Relaxed structures from a DFT study of MoN(PF3) adsorbed on Mo/N-terminated β-Mo2N(001)

They can include metastable forms and reference structures, such as a clean host or a free molecule. Learned potentials proposed many of the starting structures, and made any amorphous part.

A slab (F3Mo73N37P), relaxed in rev-vdW-DF2 with the first 72 atoms held:
114
Lattice="12.0037 0 0 -3.0009 9.0027 0 0 0 27.5" pbc="T T F"
Mo 1.511 1.5 6
Mo 7.512 1.5 6
Mo -1.49 4.501 6
Mo 4.511 4.501 6
Mo 1.51 7.502 6
Mo 7.512 7.502 6
N 0.01 0 6.094
N 6.012 0 6.094
N 3.011 3.001 6.094
N 9.013 3.001 6.094
N 0.01 6.002 6.094
N 6.012 6.002 6.094
Mo 4.511 1.5 6.189
Mo 10.513 1.5 6.189
Mo 1.511 4.501 6.189
Mo 7.512 4.501 6.189
Mo -1.49 7.502 6.189
Mo 4.511 7.502 6.189
Mo 3.011 0 7.997
Mo 9.013 0 7.997
Mo 0.01 3.001 7.997
Mo 6.012 3.001 7.997
Mo 3.011 6.002 7.997
Mo 9.013 6.002 7.997
N 1.511 1.5 8.091
N 7.512 1.5 8.091
N -1.49 4.501 8.091
N 4.511 4.501 8.091
N 1.51 7.502 8.091
N 7.512 7.502 8.091
Mo 0.01 0 8.185
Mo 6.012 0 8.185
Mo 3.011 3.001 8.185
Mo 9.013 3.001 8.185
Mo 0.01 6.002 8.185
Mo 6.012 6.002 8.185
Mo 4.511 1.5 9.993
Mo 10.513 1.5 9.993
Mo 1.511 4.501 9.993
Mo 7.512 4.501 9.993
Mo -1.49 7.502 9.993
Mo 4.511 7.502 9.993
N 3.011 0 10.088
N 9.013 0 10.088
N 0.01 3.001 10.088
N 6.012 3.001 10.088
N 3.011 6.002 10.088
N 9.013 6.002 10.088
Mo 1.511 1.5 10.182
Mo 7.512 1.5 10.182
Mo -1.49 4.501 10.182
Mo 4.511 4.501 10.182
Mo 1.51 7.502 10.182
Mo 7.512 7.502 10.182
Mo 0.01 0 11.99
Mo 6.012 0 11.99
Mo 3.011 3.001 11.99
Mo 9.013 3.001 11.99
Mo 0.01 6.002 11.99
Mo 6.012 6.002 11.99
N 4.511 1.5 12.084
N 10.513 1.5 12.084
N 1.511 4.501 12.084
N 7.512 4.501 12.084
N -1.49 7.502 12.084
N 4.511 7.502 12.084
Mo 3.011 0 12.178
Mo 9.013 0 12.178
Mo 0.01 3.001 12.178
Mo 6.012 3.001 12.178
Mo 3.011 6.002 12.178
Mo 9.013 6.002 12.178
N 5.99 0.035 14.047
N 5.995 5.995 14.045
N -2.987 8.992 14.041
Mo 7.506 1.532 14.115
N 3.002 3.008 14.069
N 9.025 2.995 14.063
Mo -1.451 4.411 14.132
N 0.019 6.005 14.054
Mo 7.515 7.471 14.116
Mo 1.511 1.474 14.168
Mo 4.557 4.461 14.184
Mo 7.466 4.486 14.226
Mo 1.511 7.518 14.159
Mo -1.409 7.589 14.217
Mo 4.504 7.564 14.221
Mo 4.465 1.477 14.255
Mo 10.524 1.499 14.271
Mo 1.477 4.482 14.26
Mo 9.12 6.037 15.942
Mo 3.04 0.021 15.989
Mo 0.034 3.002 15.998
Mo -0.01 6.014 16.042
Mo 2.983 6.016 15.976
Mo 2.975 8.962 16.044
Mo 6.012 8.961 15.964
Mo 2.99 3.008 16.062
Mo 8.905 3.115 16.136
Mo 5.751 6.046 16.09
Mo -2.997 9 16.06
N 7.523 1.387 16.191
Mo 6.145 3.073 16.153
N 7.492 7.469 16.224
N 1.521 1.47 16.338
N -1.413 4.457 16.299
N 4.404 4.466 16.365
N 1.48 7.49 16.35
N 7.528 3.523 17.658
Mo 7.58 5.375 17.69
F 9.098 8.451 18.48
P 8.874 6.9 19.013
F -1.61 6.556 19.318
F 8.542 7.369 20.501

A slab (F3Mo73N37P), relaxed in rev-vdW-DF2 with the first 72 atoms held:
114
Lattice="12.0037 0 0 -3.0009 9.0027 0 0 0 27.5" pbc="T T F"
Mo 1.511 1.5 6
Mo 7.512 1.5 6
Mo -1.49 4.501 6
Mo 4.511 4.501 6
Mo 1.51 7.502 6
Mo 7.512 7.502 6
N 0.01 0 6.094
N 6.012 0 6.094
N 3.011 3.001 6.094
N 9.013 3.001 6.094
N 0.01 6.002 6.094
N 6.012 6.002 6.094
Mo 4.511 1.5 6.189
Mo 10.513 1.5 6.189
Mo 1.511 4.501 6.189
Mo 7.512 4.501 6.189
Mo -1.49 7.502 6.189
Mo 4.511 7.502 6.189
Mo 3.011 0 7.997
Mo 9.013 0 7.997
Mo 0.01 3.001 7.997
Mo 6.012 3.001 7.997
Mo 3.011 6.002 7.997
Mo 9.013 6.002 7.997
N 1.511 1.5 8.091
N 7.512 1.5 8.091
N -1.49 4.501 8.091
N 4.511 4.501 8.091
N 1.51 7.502 8.091
N 7.512 7.502 8.091
Mo 0.01 0 8.185
Mo 6.012 0 8.185
Mo 3.011 3.001 8.185
Mo 9.013 3.001 8.185
Mo 0.01 6.002 8.185
Mo 6.012 6.002 8.185
Mo 4.511 1.5 9.993
Mo 10.513 1.5 9.993
Mo 1.511 4.501 9.993
Mo 7.512 4.501 9.993
Mo -1.49 7.502 9.993
Mo 4.511 7.502 9.993
N 3.011 0 10.088
N 9.013 0 10.088
N 0.01 3.001 10.088
N 6.012 3.001 10.088
N 3.011 6.002 10.088
N 9.013 6.002 10.088
Mo 1.511 1.5 10.182
Mo 7.512 1.5 10.182
Mo -1.49 4.501 10.182
Mo 4.511 4.501 10.182
Mo 1.51 7.502 10.182
Mo 7.512 7.502 10.182
Mo 0.01 0 11.99
Mo 6.012 0 11.99
Mo 3.011 3.001 11.99
Mo 9.013 3.001 11.99
Mo 0.01 6.002 11.99
Mo 6.012 6.002 11.99
N 4.511 1.5 12.084
N 10.513 1.5 12.084
N 1.511 4.501 12.084
N 7.512 4.501 12.084
N -1.49 7.502 12.084
N 4.511 7.502 12.084
Mo 3.011 0 12.178
Mo 9.013 0 12.178
Mo 0.01 3.001 12.178
Mo 6.012 3.001 12.178
Mo 3.011 6.002 12.178
Mo 9.013 6.002 12.178
N 0.013 6.032 14.014
N 6.024 0.002 14.062
N 11.988 0.011 14.054
Mo 1.56 1.504 14.146
N 3.009 2.999 14.075
N 9.015 3.019 14.053
Mo -1.476 4.519 14.136
Mo 4.494 4.503 14.11
N 6.002 6.002 14.05
Mo 10.435 1.446 14.228
Mo 7.539 1.487 14.161
Mo 1.508 4.541 14.237
Mo -1.521 7.535 14.239
Mo 1.536 7.468 14.159
Mo 7.508 7.488 14.173
Mo 4.5 1.497 14.258
Mo 7.511 4.507 14.263
Mo 4.544 7.535 14.255
Mo 2.999 0.03 15.996
Mo 11.994 0.018 16.041
Mo -0.034 2.939 15.986
Mo 6.038 2.973 15.968
Mo 6.048 6.048 16.047
Mo 9.034 5.997 15.994
Mo 6.005 8.987 15.988
Mo 5.99 0.024 16.053
Mo 8.965 2.991 16.051
Mo 2.967 5.869 16.132
Mo 0.025 6.12 16.096
Mo 2.885 3.105 16.157
N 4.649 4.471 16.18
N 1.513 1.443 16.32
N 10.47 4.489 16.257
N 1.539 7.57 16.325
N 7.526 1.463 16.352
N 7.535 7.524 16.354
N 2.563 4.519 17.664
Mo 0.718 4.486 17.784
F 9.764 6.029 18.823
P -0.707 5.76 19.245
F -0.263 7.248 19.57
F -1.048 5.388 20.761

A slab (F3Mo73N37P), relaxed in rev-vdW-DF2 with the first 72 atoms held:
114
Lattice="12.0037 0 0 -3.0009 9.0027 0 0 0 27.5" pbc="T T F"
Mo 1.511 1.5 6
Mo 7.512 1.5 6
Mo -1.49 4.501 6
Mo 4.511 4.501 6
Mo 1.51 7.502 6
Mo 7.512 7.502 6
N 0.01 0 6.094
N 6.012 0 6.094
N 3.011 3.001 6.094
N 9.013 3.001 6.094
N 0.01 6.002 6.094
N 6.012 6.002 6.094
Mo 4.511 1.5 6.189
Mo 10.513 1.5 6.189
Mo 1.511 4.501 6.189
Mo 7.512 4.501 6.189
Mo -1.49 7.502 6.189
Mo 4.511 7.502 6.189
Mo 3.011 0 7.997
Mo 9.013 0 7.997
Mo 0.01 3.001 7.997
Mo 6.012 3.001 7.997
Mo 3.011 6.002 7.997
Mo 9.013 6.002 7.997
N 1.511 1.5 8.091
N 7.512 1.5 8.091
N -1.49 4.501 8.091
N 4.511 4.501 8.091
N 1.51 7.502 8.091
N 7.512 7.502 8.091
Mo 0.01 0 8.185
Mo 6.012 0 8.185
Mo 3.011 3.001 8.185
Mo 9.013 3.001 8.185
Mo 0.01 6.002 8.185
Mo 6.012 6.002 8.185
Mo 4.511 1.5 9.993
Mo 10.513 1.5 9.993
Mo 1.511 4.501 9.993
Mo 7.512 4.501 9.993
Mo -1.49 7.502 9.993
Mo 4.511 7.502 9.993
N 3.011 0 10.088
N 9.013 0 10.088
N 0.01 3.001 10.088
N 6.012 3.001 10.088
N 3.011 6.002 10.088
N 9.013 6.002 10.088
Mo 1.511 1.5 10.182
Mo 7.512 1.5 10.182
Mo -1.49 4.501 10.182
Mo 4.511 4.501 10.182
Mo 1.51 7.502 10.182
Mo 7.512 7.502 10.182
Mo 0.01 0 11.99
Mo 6.012 0 11.99
Mo 3.011 3.001 11.99
Mo 9.013 3.001 11.99
Mo 0.01 6.002 11.99
Mo 6.012 6.002 11.99
N 4.511 1.5 12.084
N 10.513 1.5 12.084
N 1.511 4.501 12.084
N 7.512 4.501 12.084
N -1.49 7.502 12.084
N 4.511 7.502 12.084
Mo 3.011 0 12.178
Mo 9.013 0 12.178
Mo 0.01 3.001 12.178
Mo 6.012 3.001 12.178
Mo 3.011 6.002 12.178
Mo 9.013 6.002 12.178
N 6.02 0 14.045
Mo 1.54 1.477 13.972
N 0.007 6 14.024
N 6.026 6.015 14.049
N 0.007 0.012 14.06
N 3.007 3.006 14.082
N 9.003 3.015 14.066
Mo 4.51 4.5 14.128
Mo 1.566 7.438 14.053
Mo 7.495 1.519 14.171
Mo 4.536 1.56 14.243
Mo -1.513 4.546 14.17
Mo -1.537 7.474 14.243
Mo 7.543 7.508 14.165
Mo 10.506 1.507 14.252
Mo 1.538 4.516 14.284
Mo 7.493 4.499 14.264
Mo 4.48 7.482 14.256
Mo -0.061 3.006 15.931
Mo 6.006 0.038 16.032
Mo 9.006 0.027 15.963
N 1.33 1.559 16.028
Mo 6.014 3.009 15.972
Mo 2.999 6.008 15.975
Mo 5.967 6.028 16.035
Mo 8.987 6.033 16.012
Mo 0.031 8.949 16.015
Mo 9.019 2.97 16.051
Mo -0.042 6.038 16.058
Mo 8.939 8.929 16.113
N 1.548 7.479 16.219
Mo 3.093 3.074 16.312
N 4.545 4.534 16.325
N 10.452 4.54 16.306
N 7.413 7.494 16.344
N 7.494 1.515 16.355
Mo 1.935 0.933 17.881
N 2.724 2.702 18.066
F -0.369 6.468 18.265
F 9.284 6.471 18.262
P -1.549 7.723 18.443
F -1.602 7.486 20.038

A slab (F3Mo73N37P), relaxed in rev-vdW-DF2 with the first 72 atoms held:
114
Lattice="12.0037 0 0 -3.0009 9.0027 0 0 0 27.5" pbc="T T F"
Mo 1.511 1.5 6
Mo 7.512 1.5 6
Mo -1.49 4.501 6
Mo 4.511 4.501 6
Mo 1.51 7.502 6
Mo 7.512 7.502 6
N 0.01 0 6.094
N 6.012 0 6.094
N 3.011 3.001 6.094
N 9.013 3.001 6.094
N 0.01 6.002 6.094
N 6.012 6.002 6.094
Mo 4.511 1.5 6.189
Mo 10.513 1.5 6.189
Mo 1.511 4.501 6.189
Mo 7.512 4.501 6.189
Mo -1.49 7.502 6.189
Mo 4.511 7.502 6.189
Mo 3.011 0 7.997
Mo 9.013 0 7.997
Mo 0.01 3.001 7.997
Mo 6.012 3.001 7.997
Mo 3.011 6.002 7.997
Mo 9.013 6.002 7.997
N 1.511 1.5 8.091
N 7.512 1.5 8.091
N -1.49 4.501 8.091
N 4.511 4.501 8.091
N 1.51 7.502 8.091
N 7.512 7.502 8.091
Mo 0.01 0 8.185
Mo 6.012 0 8.185
Mo 3.011 3.001 8.185
Mo 9.013 3.001 8.185
Mo 0.01 6.002 8.185
Mo 6.012 6.002 8.185
Mo 4.511 1.5 9.993
Mo 10.513 1.5 9.993
Mo 1.511 4.501 9.993
Mo 7.512 4.501 9.993
Mo -1.49 7.502 9.993
Mo 4.511 7.502 9.993
N 3.011 0 10.088
N 9.013 0 10.088
N 0.01 3.001 10.088
N 6.012 3.001 10.088
N 3.011 6.002 10.088
N 9.013 6.002 10.088
Mo 1.511 1.5 10.182
Mo 7.512 1.5 10.182
Mo -1.49 4.501 10.182
Mo 4.511 4.501 10.182
Mo 1.51 7.502 10.182
Mo 7.512 7.502 10.182
Mo 0.01 0 11.99
Mo 6.012 0 11.99
Mo 3.011 3.001 11.99
Mo 9.013 3.001 11.99
Mo 0.01 6.002 11.99
Mo 6.012 6.002 11.99
N 4.511 1.5 12.084
N 10.513 1.5 12.084
N 1.511 4.501 12.084
N 7.512 4.501 12.084
N -1.49 7.502 12.084
N 4.511 7.502 12.084
Mo 3.011 0 12.178
Mo 9.013 0 12.178
Mo 0.01 3.001 12.178
Mo 6.012 3.001 12.178
Mo 3.011 6.002 12.178
Mo 9.013 6.002 12.178
N 9.006 2.985 14.045
N 0.015 5.991 14.043
N 6.004 0.005 14.067
N 3.023 3.005 14.055
Mo 4.524 4.508 14.134
Mo 10.499 4.493 14.119
N 6.011 6.01 14.06
Mo 7.449 7.518 14.119
N -2.964 8.99 14.05
Mo 1.52 1.512 14.162
Mo 10.566 1.484 14.218
Mo 7.453 1.558 14.182
Mo 7.5 4.457 14.227
Mo 1.481 7.507 14.166
Mo -1.4 7.572 14.221
Mo 4.481 1.466 14.256
Mo 1.523 4.516 14.274
Mo 4.505 7.485 14.255
Mo 0.026 0.005 16.039
Mo 3.024 0.024 15.986
Mo -0.004 3.001 15.979
Mo 3 6.042 15.983
Mo 9.057 6.093 15.954
Mo 6.022 8.969 15.989
Mo 9.042 2.737 16.084
Mo 2.984 2.959 16.051
Mo 6.113 5.877 16.139
Mo 0.013 5.999 16.064
Mo 3.035 8.972 16.06
Mo 6.081 3.136 16.153
N 4.385 4.524 16.218
N 10.511 4.457 16.224
N 1.499 1.482 16.346
N 1.481 7.52 16.34
N 7.499 7.561 16.286
N 7.459 1.41 16.375
N 6.541 4.524 17.663
Mo 8.393 4.56 17.703
F -0.534 6.084 18.494
P 9.917 5.864 19.017
F -2.436 7.388 19.299
F -1.63 5.553 20.514

A slab (F3Mo73N37P), relaxed in rev-vdW-DF2 with the first 72 atoms held:
114
Lattice="12.0037 0 0 -3.0009 9.0027 0 0 0 27.5" pbc="T T F"
Mo 1.511 1.5 6
Mo 7.512 1.5 6
Mo -1.49 4.501 6
Mo 4.511 4.501 6
Mo 1.51 7.502 6
Mo 7.512 7.502 6
N 0.01 0 6.094
N 6.012 0 6.094
N 3.011 3.001 6.094
N 9.013 3.001 6.094
N 0.01 6.002 6.094
N 6.012 6.002 6.094
Mo 4.511 1.5 6.189
Mo 10.513 1.5 6.189
Mo 1.511 4.501 6.189
Mo 7.512 4.501 6.189
Mo -1.49 7.502 6.189
Mo 4.511 7.502 6.189
Mo 3.011 0 7.997
Mo 9.013 0 7.997
Mo 0.01 3.001 7.997
Mo 6.012 3.001 7.997
Mo 3.011 6.002 7.997
Mo 9.013 6.002 7.997
N 1.511 1.5 8.091
N 7.512 1.5 8.091
N -1.49 4.501 8.091
N 4.511 4.501 8.091
N 1.51 7.502 8.091
N 7.512 7.502 8.091
Mo 0.01 0 8.185
Mo 6.012 0 8.185
Mo 3.011 3.001 8.185
Mo 9.013 3.001 8.185
Mo 0.01 6.002 8.185
Mo 6.012 6.002 8.185
Mo 4.511 1.5 9.993
Mo 10.513 1.5 9.993
Mo 1.511 4.501 9.993
Mo 7.512 4.501 9.993
Mo -1.49 7.502 9.993
Mo 4.511 7.502 9.993
N 3.011 0 10.088
N 9.013 0 10.088
N 0.01 3.001 10.088
N 6.012 3.001 10.088
N 3.011 6.002 10.088
N 9.013 6.002 10.088
Mo 1.511 1.5 10.182
Mo 7.512 1.5 10.182
Mo -1.49 4.501 10.182
Mo 4.511 4.501 10.182
Mo 1.51 7.502 10.182
Mo 7.512 7.502 10.182
Mo 0.01 0 11.99
Mo 6.012 0 11.99
Mo 3.011 3.001 11.99
Mo 9.013 3.001 11.99
Mo 0.01 6.002 11.99
Mo 6.012 6.002 11.99
N 4.511 1.5 12.084
N 10.513 1.5 12.084
N 1.511 4.501 12.084
N 7.512 4.501 12.084
N -1.49 7.502 12.084
N 4.511 7.502 12.084
Mo 3.011 0 12.178
Mo 9.013 0 12.178
Mo 0.01 3.001 12.178
Mo 6.012 3.001 12.178
Mo 3.011 6.002 12.178
Mo 9.013 6.002 12.178
N 9.044 3.003 14.011
N -2.972 8.968 14.046
N 6.018 0.015 14.051
Mo 7.515 1.531 14.129
N 3 2.996 14.056
Mo 4.492 4.572 14.145
N 0.028 6.001 14.065
N 6.01 5.999 14.078
Mo 7.514 7.474 14.133
Mo 4.446 1.428 14.222
Mo 1.507 1.492 14.164
Mo 10.534 1.458 14.238
Mo 7.558 4.502 14.237
Mo 10.489 4.519 14.155
Mo 1.504 7.523 14.165
Mo 1.529 4.506 14.264
Mo -1.441 7.529 14.254
Mo 4.519 7.505 14.262
Mo 0.069 0.028 16.038
Mo 9.012 0.06 15.992
Mo 0.031 2.994 15.979
Mo 3.037 2.984 16.048
Mo 5.914 2.968 15.976
Mo 3.001 6 15.997
Mo -0.003 8.989 15.991
Mo 3.007 8.963 16.044
Mo 9.146 2.996 16.089
Mo 0.026 6.004 16.058
Mo 8.885 5.95 16.145
N 7.465 1.502 16.247
Mo 6.118 5.871 16.156
N 7.497 7.634 16.203
N -1.406 4.519 16.316
N 4.434 4.54 16.317
N 1.543 1.512 16.351
N 1.493 7.514 16.35
N 7.543 5.521 17.667
Mo 7.495 3.672 17.758
F 9.032 0.638 18.608
P 8.751 2.153 19.14
F 10.235 2.563 19.526
F 8.363 1.675 20.616
